Relaxed crystal structures

CaTl3 (Pm-3m), relaxed in r2SCAN:
{"group": "Pm-3m", "cell": {"a": 4.825}, "sites": [["Ca", "1a", 0, 0, 0], ["Tl", "3c", 0, 0.5, 0.5]]}

CaNi2Si2 (I4/mmm), relaxed in r2SCAN:
{"group": "I4/mmm", "cell": {"a": 3.961, "c": 9.65}, "sites": [["Ca", "2a", 0, 0, 0], ["Ni", "4d", 0, 0.5, 0.25], ["Si", "4e", 0, 0, 0.369]]}

CaIrSi3 (I4mm), relaxed in r2SCAN:
{"group": "I4mm", "cell": {"a": 4.183, "c": 9.885}, "sites": [["Ca", "2a", 0, 0, 0], ["Ir", "2a", 0, 0, 0.6476], ["Si", "2a", 0, 0, 0.4099], ["Si", "4b", 0, 0.5, 0.2594]]}

CaRu3Si2 (P6/mmm), relaxed in r2SCAN:
{"group": "P6/mmm", "cell": {"a": 5.596, "c": 3.59}, "sites": [["Ca", "1a", 0, 0, 0], ["Si", "2c", "1/3", "2/3", 0], ["Ru", "3g", 0.5, 0, 0.5]]}

CaRh3Si2 (Imma), relaxed in r2SCAN:
{"group": "Imma", "cell": {"a": 7.035, "b": 9.682, "c": 5.589}, "sites": [["Ca", "4e", 0, 0.25, 0.2188], ["Rh", "4d", 0.25, 0.25, 0.75], ["Rh", "8f", 0.2153, 0, 0], ["Si", "8h", 0, 0.5774, 0.3023]]}

CaRh3Si2 (P6/mmm), relaxed in r2SCAN:
{"group": "P6/mmm", "cell": {"a": 5.607, "c": 3.547}, "sites": [["Ca", "1a", 0, 0, 0], ["Si", "2c", "1/3", "2/3", 0], ["Rh", "3g", 0.5, 0, 0.5]]}

CaCo2Si2 (I4/mmm), relaxed in r2SCAN:
{"group": "I4/mmm", "cell": {"a": 3.865, "c": 9.891}, "sites": [["Ca", "2a", 0, 0, 0], ["Co", "4d", 0, 0.5, 0.25], ["Si", "4e", 0, 0, 0.3663]]}

CaCo3Si2 (Imma), relaxed in r2SCAN:
{"group": "Imma", "cell": {"a": 6.662, "b": 9.212, "c": 5.302}, "sites": [["Ca", "4e", 0, 0.25, 0.2213], ["Co", "4d", 0.25, 0.25, 0.75], ["Co", "8f", 0.2145, 0, 0], ["Si", "8h", 0, 0.5746, 0.3032]]}

CaRuRh2Si2 (Imma), relaxed in r2SCAN:
{"group": "Imma", "cell": {"a": 6.864, "b": 9.916, "c": 5.617}, "sites": [["Ca", "4e", 0, 0.25, 0.2239], ["Ru", "4d", 0.25, 0.25, 0.75], ["Rh", "8f", 0.2149, 0, 0], ["Si", "8h", 0, 0.5786, 0.3036]]}

CaIr3Si2 (Imma), relaxed in r2SCAN:
{"group": "Imma", "cell": {"a": 7.087, "b": 9.723, "c": 5.595}, "sites": [["Ca", "4e", 0, 0.25, 0.2224], ["Ir", "4d", 0.25, 0.25, 0.75], ["Ir", "8f", 0.2168, 0, 0], ["Si", "8h", 0, 0.5786, 0.3028]]}

CaNi5Si3 (Cmcm), relaxed in r2SCAN:
{"group": "Cmcm", "cell": {"a": 3.651, "b": 11.654, "c": 11.498}, "sites": [["Ca", "4c", 0, 0.1637, 0.25], ["Ni", "4a", 0, 0, 0], ["Ni", "8f", 0, 0.8044, 0.0651], ["Ni", "8f", 0, 0.4477, 0.1444], ["Si", "8f", 0, 0.6171, 0.0396], ["Si", "4c", 0, 0.892, 0.25]]}

CaSi6 (Cmcm), relaxed in r2SCAN:
{"group": "Cmcm", "cell": {"a": 4.442, "b": 10.173, "c": 11.554}, "sites": [["Ca", "4c", 0, 0.2726, 0.25], ["Si", "8f", 0, 0.2469, 0.5393], ["Si", "8f", 0, 0.5568, 0.3517], ["Si", "8f", 0, 0.0234, 0.602]]}

CaNi4CuSi3 (Cmcm), relaxed in r2SCAN:
{"group": "Cmcm", "cell": {"a": 3.705, "b": 11.794, "c": 11.366}, "sites": [["Ca", "4c", 0, 0.1688, 0.25], ["Cu", "4a", 0, 0, 0], ["Ni", "8f", 0, 0.8061, 0.0641], ["Ni", "8f", 0, 0.4499, 0.1432], ["Si", "8f", 0, 0.6214, 0.0411], ["Si", "4c", 0, 0.894, 0.25]]}

CaNi5GeSi2 (Cmcm), relaxed in r2SCAN:
{"group": "Cmcm", "cell": {"a": 3.671, "b": 11.726, "c": 11.644}, "sites": [["Ca", "4c", 0, 0.1591, 0.25], ["Ni", "4a", 0, 0, 0], ["Ni", "8f", 0, 0.8036, 0.0606], ["Ni", "8f", 0, 0.4509, 0.1425], ["Si", "8f", 0, 0.617, 0.0382], ["Ge", "4c", 0, 0.8872, 0.25]]}

CaPd2Si2 (I4/mmm), relaxed in r2SCAN:
{"group": "I4/mmm", "cell": {"a": 4.189, "c": 9.892}, "sites": [["Ca", "2a", 0, 0, 0], ["Pd", "4d", 0, 0.5, 0.25], ["Si", "4e", 0, 0, 0.3792]]}

CaNi5GaSi2 (Cmcm), relaxed in r2SCAN:
{"group": "Cmcm", "cell": {"a": 3.72, "b": 11.751, "c": 11.532}, "sites": [["Ca", "4c", 0, 0.1621, 0.25], ["Ni", "4a", 0, 0, 0], ["Ni", "8f", 0, 0.8046, 0.0571], ["Ni", "8f", 0, 0.4512, 0.1409], ["Si", "8f", 0, 0.6178, 0.0397], ["Ga", "4c", 0, 0.8915, 0.25]]}
